Relaxed surfaces of GaAlTeSe2 (Cc)

Miller indices refer to the conventional cell with roughly a = 6.9 Å, b = 12.1 Å, c = 6.8 Å, beta = 108.9°. A slab's termination, or an adsorbate's site, needn't be the most stable one. Unless it was free, the lattice is the bulk crystal's, which may come from another functional.

A (010) slab (6 Al, 6 Ga, 12 Se and 6 Te atoms), relaxed in r2SCAN+rVV10:
30
Lattice="6.7593 0 0 -2.2551 6.5352 0 0 0 30.4515" pbc="T T F"
Se 3.212 2.435 7.085
Te -0.955 5.756 7.115
Ga 5.204 3.396 7.732
Al 2.288 3.239 9.1
Se 2.241 5.733 9.168
Al -2.212 6.499 9.232
Se -0.007 2.405 9.291
Ga 3.419 0.131 11.183
Se -1.1 5.658 11.229
Te 3.513 2.656 11.259
Ga 0.011 0.108 13.196
Te 0.171 2.628 13.19
Se 2.251 5.665 13.164
Al 3.415 0.018 15.155
Se 3.364 2.487 15.231
Se -1.143 5.755 15.221
Al -1.092 3.285 15.297
Se -0.001 2.398 17.287
Ga 2.263 3.375 17.256
Te 2.423 5.896 17.261
Se 3.407 2.39 19.223
Te -0.994 5.923 19.192
Ga -1.088 3.398 19.269
Al 2.295 3.231 21.22
Se 2.245 5.672 21.161
Se -0.011 2.465 21.284
Al -2.219 6.507 21.352
Ga 2.952 0.129 22.72
Te 3.552 2.489 23.336
Se -1.295 5.702 23.367

A (100) slab (8 Al, 8 Ga, 16 Se and 8 Te atoms), relaxed in r2SCAN+rVV10 with the first 12 atoms held:
40
Lattice="6.7593 0 0 0 12.0824 0 0 0 27.565" pbc="T T F"
Ga 1.094 1.007 11.382
Ga 4.473 11.076 11.382
Se 1.082 5.075 13.665
Se 4.461 7.007 13.665
Se 4.455 3.011 13.761
Se 1.075 9.071 13.761
Te 1.271 0.987 13.9
Te 4.651 11.096 13.9
Al 6.758 3.086 14.561
Ga 3.346 5.034 14.65
Ga 6.725 7.048 14.65
Al 3.379 8.997 14.561
Se 6.195 3.069 7.151
Se 2.815 9.014 7.151
Se 2.578 4.99 7.262
Se 5.958 7.092 7.262
Ga 4.957 4.899 7.972
Ga 1.577 7.183 7.972
Al 0.983 3.847 8.745
Al 4.363 8.235 8.745
Se 2.483 2.558 10.099
Se 5.863 9.524 10.099
Se 5.616 1 10.368
Te 5.919 5.049 10.45
Te 2.54 7.033 10.45
Se 2.237 11.082 10.368
Al 4.596 2.952 11.35
Al 1.217 9.13 11.35
Se 3.77 0.975 16.762
Se 0.391 11.108 16.762
Se 6.729 3.008 16.909
Se 3.35 9.075 16.909
Te 3.478 4.944 17.207
Te 0.098 7.138 17.207
Al 2.254 2.673 17.616
Al 5.634 9.41 17.616
Ga 5.981 0.712 18.086
Ga 2.601 11.37 18.086
Te 1.319 1.293 19.733
Te 4.699 10.79 19.733

A (130) slab (6 Al, 6 Ga, 12 Se and 6 Te atoms), relaxed in r2SCAN+rVV10 with the first 13 atoms held:
30
Lattice="6.7593 0 0 3.3767 11.5148 0 0 0 24.721" pbc="T T F"
Se 2.203 0.137 10.636
Se 7.841 3.909 10.559
Te 6.903 7.915 10.734
Al 4.506 0.778 11.119
Ga 3.346 4.726 11.11
Se 8.966 10.487 12.343
Se 4.455 2.908 12.366
Te 3.523 6.88 12.414
Al 6.758 3.628 12.722
Ga 4.47 11.346 12.824
Se 5.586 9.473 13.987
Se 6.707 5.7 14.064
Te 1.271 1.964 14.162
Se 6.703 10.055 7.1
Se 7.726 6.054 7.392
Ga 8.663 10.702 8.097
Se 3.58 8.981 8.189
Se 4.121 5.231 8.885
Te 5.761 1.457 8.967
Al 2.305 7.107 8.996
Al 5.717 9.666 9.195
Ga 6.463 5.719 9.351
Al 2.284 6.046 14.511
Ga 7.919 10.135 14.664
Se 8.791 8.083 15.686
Se 3.433 4.483 15.851
Ga 5.175 6.003 15.966
Al 4.043 9.377 16.012
Te 9.207 11.431 16.492
Te 5.506 7.907 17.602

A (021) slab (6 Al, 6 Ga, 12 Se and 6 Te atoms), relaxed in r2SCAN+rVV10 with the first 12 atoms held:
30
Lattice="6.9133 0 0 -1.2518 8.7934 0 0 0 27.3429" pbc="T T F"
Te 1.317 4.582 11.433
Al 4.711 1.625 11.52
Se 0.148 1.037 11.999
Se 4.614 6.109 12.677
Se 3.511 2.461 13.468
Al -1.1 8.008 13.62
Se 1.25 7.496 14.18
Ga 4.806 4.349 14.397
Ga 3.703 0.644 15.129
Te 0.215 3.617 15.062
Te 4.774 8.733 15.823
Al 1.254 5.776 15.91
Se 2.545 5.324 7.578
Se 1.2 1.758 8.146
Se -0.92 6.905 9.013
Al 2.339 3.55 9.118
Al 1.414 6.265 9.318
Se 4.726 3.225 9.751
Ga 1.153 0.275 9.933
Ga 5.782 5.195 10.77
Te 2.26 8.302 10.774
Se 3.582 5.14 16.383
Se 2.446 1.372 17.074
Se 0.104 6.656 17.828
Al 3.644 3.31 18.078
Ga 1.893 8.26 18.514
Se 5.793 2.682 18.799
Ga 0.314 4.468 18.945
Te 3.683 8.079 20.047
Te 2.411 3.97 20.215
